Relaxed crystal structures

ZnGeTeO6 (P312), relaxed in r2SCAN:
{"group": "P312", "cell": {"a": 4.98, "c": 4.518}, "sites": [["Zn", "1a", 0, 0, 0], ["Ge", "1d", "1/3", "2/3", 0.5], ["Te", "1f", "2/3", "1/3", 0.5], ["O", "6l", 0.0036, 0.3596, 0.7306]]}

NaAgGeO3 (P212121), relaxed in r2SCAN:
{"group": "P2_12_12_1", "cell": {"a": 4.535, "b": 7.376, "c": 10.34}, "sites": [["Na", "4a", 0.0012, 0.1113, 0.2692], ["Ag", "4a", 0.0466, 0.124, 0.6125], ["Ge", "4a", -0.0118, 0.6379, 0.5691], ["O", "4a", 0.1898, 0.9308, 0.949], ["O", "4a", 0.1924, 0.6497, 0.7109], ["O", "4a", 0.2758, 0.3213, 0.9324]]}
